Relaxed structures from a DFT study of a free-standing (112) film of 8 cation layers cut from tetragonal (P42/nmc) HfO2; indexed on a 3.6 × 3.6 × 5.2 Å cell, with 2 H2O taken up on each face per 36 Å² cell

They can include metastable forms, forms that only their symmetry keeps from distorting, and reference structures, such as a clean host or a free molecule. Many lattices were held, and may come from another functional. Learned potentials proposed many of the starting structures, and made any amorphous part.

A film (8 H, 16 Hf and 36 O atoms), relaxed in r2SCAN+rVV10:
60
Lattice="5.0421 0 0 0 7.2123 0 0 0 31.7" pbc="T T F"
H 2.103 0.213 6.994
H 2.037 3.857 7.012
H 2.734 5.997 7.401
O 2.811 7.012 7.498
O 2.617 4.392 7.557
H 0.678 2.007 8.762
O 1.644 1.989 8.858
O 3.975 5.695 9.432
Hf 2.745 4.004 9.561
Hf 2.756 0.305 9.673
O 3.96 2.224 9.692
O 1.568 5.86 9.74
O 1.346 3.703 11.072
Hf 0.135 5.736 11.096
O 1.443 0.683 11.325
O 3.967 0.201 11.359
Hf 4.988 2.188 11.47
O 3.869 4.147 11.513
O 1.116 5.655 12.925
O 3.611 2.102 12.974
Hf 2.486 4.034 13.131
Hf 2.465 0.401 13.165
O 1.119 2.413 13.31
O 3.541 5.92 13.459
O 1.163 0.288 14.752
O 3.753 3.849 14.783
Hf 4.993 5.845 14.88
Hf 5.012 2.23 15.014
O 3.704 0.642 15.093
O 1.25 4.244 15.097
O 1.268 2.105 16.603
O 3.857 5.707 16.606
Hf 2.549 4.119 16.686
Hf 2.568 0.503 16.819
O 3.807 2.499 16.917
O 1.356 6.06 16.948
O 4.019 0.429 18.242
O 1.4 3.935 18.39
Hf 0.054 5.948 18.535
Hf 0.033 2.315 18.569
O 3.949 4.248 18.725
O 1.402 0.694 18.775
O 3.693 2.203 20.187
Hf 2.573 4.162 20.23
O 3.595 6.148 20.342
O 1.076 5.666 20.374
Hf 2.386 0.614 20.603
O 1.175 2.645 20.629
O 0.954 0.488 21.96
O 3.603 4.125 22.008
Hf 4.807 6.044 22.027
Hf 4.818 2.345 22.139
O 3.589 0.655 22.267
O 0.877 4.361 22.841
H 1.843 4.343 22.939
O 4.947 1.957 24.143
O 4.751 6.551 24.201
H 4.828 0.353 24.299
H 0.486 2.491 24.688
H 0.416 6.137 24.706

A film (8 H, 16 Hf and 36 O atoms), relaxed in r2SCAN+rVV10:
60
Lattice="5.0421 0 0 0 7.2123 0 0 0 31.7" pbc="T T F"
H 2.443 0.515 7.006
H 1.867 4.27 7.015
H 2.758 5.555 7.425
O 2.653 4.536 7.502
O 2.938 7.134 7.575
H 0.735 2.148 8.78
O 1.701 2.142 8.877
O 4.036 5.634 9.425
Hf 2.794 0.322 9.588
O 4.018 2.26 9.693
Hf 2.784 4.001 9.66
O 1.626 5.851 9.753
O 1.378 3.72 11.133
Hf 0.165 5.766 11.092
O 3.981 0.207 11.32
O 1.451 0.689 11.304
Hf 5.013 2.178 11.484
O 3.888 4.157 11.528
O 1.132 5.676 12.932
O 3.633 2.096 12.98
Hf 2.472 0.399 13.146
Hf 2.489 4.048 13.151
O 1.142 2.399 13.322
O 3.561 5.93 13.454
O 1.2 0.287 14.762
O 3.777 3.859 14.787
Hf 5.002 5.859 14.895
Hf 5.012 2.228 15.01
O 3.733 0.633 15.099
O 1.271 4.25 15.087
O 1.247 2.101 16.613
O 3.827 5.718 16.601
Hf 2.548 4.122 16.69
Hf 2.558 0.492 16.805
O 3.784 2.492 16.913
O 1.317 6.064 16.938
O 3.999 0.421 18.246
O 1.377 3.952 18.378
Hf 0.029 2.303 18.549
Hf 0.046 5.952 18.554
O 3.927 4.254 18.72
O 1.386 0.674 18.768
O 3.672 2.193 20.173
Hf 2.547 4.173 20.216
O 1.066 5.661 20.396
O 3.579 6.144 20.38
Hf 2.353 0.585 20.609
O 1.14 2.631 20.567
O 0.891 0.5 21.946
Hf 4.776 2.349 22.041
O 3.542 4.091 22.007
Hf 4.766 6.028 22.113
O 3.524 0.717 22.275
O 0.817 4.208 22.823
H 1.784 4.203 22.92
O 4.624 6.43 24.124
O 4.908 1.816 24.198
H 4.804 0.796 24.275
H 0.653 2.081 24.684
H 0.077 5.835 24.694

A film (8 H, 16 Hf and 36 O atoms), relaxed in r2SCAN+rVV10:
60
Lattice="5.0421 0 0 0 7.2123 0 0 0 31.9" pbc="T T F"
H 2.64 0.422 7.021
H 2.114 5.139 7.558
O 2.585 7.112 7.821
O 1.923 4.25 7.896
H 0.602 2.133 8.59
H 4.813 4.994 8.599
O 1.163 2.049 9.369
O 4.375 4.811 9.439
O 3.642 2.174 9.727
Hf 2.489 3.86 9.747
Hf 2.569 0.386 9.754
O 1.807 5.79 10.284
O 4.341 0.034 10.71
Hf 4.973 2.037 11.275
Hf 0.025 5.494 11.39
O 1.244 3.649 11.512
O 1.724 0.939 11.614
O 3.767 3.88 11.645
O 4.254 1.485 13.077
O 1.232 5.819 13.053
O 3.755 5.981 13.178
Hf 2.499 4.134 13.292
Hf 2.463 0.412 13.438
O 1.757 2.352 13.936
O 4.296 3.834 14.386
Hf 4.992 5.766 14.894
Hf 4.992 2.044 15.018
O 1.205 0.226 15.15
O 1.787 4.725 15.231
O 3.725 0.355 15.273
O 1.204 2.38 16.675
O 4.308 5.224 16.717
O 3.725 2.507 16.8
Hf 2.469 0.691 16.931
Hf 2.473 4.181 17.053
O 1.775 6.112 17.563
O 4.274 0.381 18.013
Hf 4.98 2.324 18.514
Hf 5.022 5.816 18.656
O 1.237 3.962 18.77
O 1.722 1.241 18.873
O 3.758 4.136 18.895
O 4.223 1.813 20.325
O 1.245 6.059 20.314
O 3.766 6.296 20.443
Hf 2.546 4.441 20.556
Hf 2.453 0.699 20.671
O 1.811 2.695 21.244
O 4.314 4.154 21.691
O 1.113 0.536 22.22
Hf 0.048 2.326 22.222
Hf 5.008 6.061 22.202
O 1.876 5.149 22.504
O 3.677 0.682 22.592
H 3.062 0.624 23.333
H 2.094 4.687 23.32
O 0.219 2.896 24.085
O 4.586 5.663 24.119
H 4.982 3.766 24.414
H 4.724 6.232 24.879

A film (8 H, 16 Hf and 36 O atoms), relaxed in r2SCAN+rVV10:
60
Lattice="5.0421 0 0 0 7.2123 0 0 0 31.9" pbc="T T F"
H 2.642 0.424 6.995
H 2.104 5.145 7.536
O 2.578 7.115 7.796
O 1.91 4.255 7.873
H 0.603 2.136 8.563
H 4.825 4.98 8.576
O 1.163 2.053 9.343
O 4.372 4.817 9.413
Hf 2.568 0.39 9.728
O 3.643 2.178 9.699
Hf 2.489 3.864 9.722
O 1.806 5.794 10.259
O 4.34 0.039 10.685
Hf 4.972 2.041 11.249
Hf 0.025 5.498 11.365
O 1.243 3.654 11.485
O 1.724 0.944 11.589
O 3.766 3.885 11.62
O 1.23 5.824 13.028
O 4.253 1.49 13.052
O 3.754 5.986 13.153
Hf 2.498 4.14 13.267
Hf 2.462 0.417 13.413
O 1.756 2.358 13.911
O 4.295 3.84 14.361
Hf 4.991 5.771 14.87
Hf 4.991 2.049 14.993
O 1.204 0.232 15.125
O 3.724 0.36 15.249
O 1.784 4.729 15.207
O 1.202 2.386 16.652
O 4.305 5.229 16.694
O 3.725 2.514 16.774
Hf 2.469 0.697 16.908
Hf 2.47 4.187 17.03
O 1.773 6.118 17.538
O 4.278 0.388 17.987
Hf 4.982 2.329 18.487
Hf 5.018 5.818 18.633
O 1.232 3.972 18.747
O 1.732 1.256 18.848
O 3.751 4.134 18.873
O 4.244 1.8 20.312
O 1.243 6.074 20.281
O 3.762 6.304 20.414
Hf 2.544 4.46 20.535
Hf 2.45 0.705 20.651
O 1.818 2.706 21.214
O 4.326 4.163 21.64
O 1.12 0.566 22.201
Hf 0.046 2.355 22.173
Hf 5.008 6.093 22.178
O 1.85 5.14 22.488
O 3.683 0.693 22.558
H 3.122 0.61 23.337
H 2.301 4.975 23.324
O 4.434 5.701 24.028
O 0.066 2.842 24.104
H 4.628 4.811 24.364
H 0.13 2.321 24.905
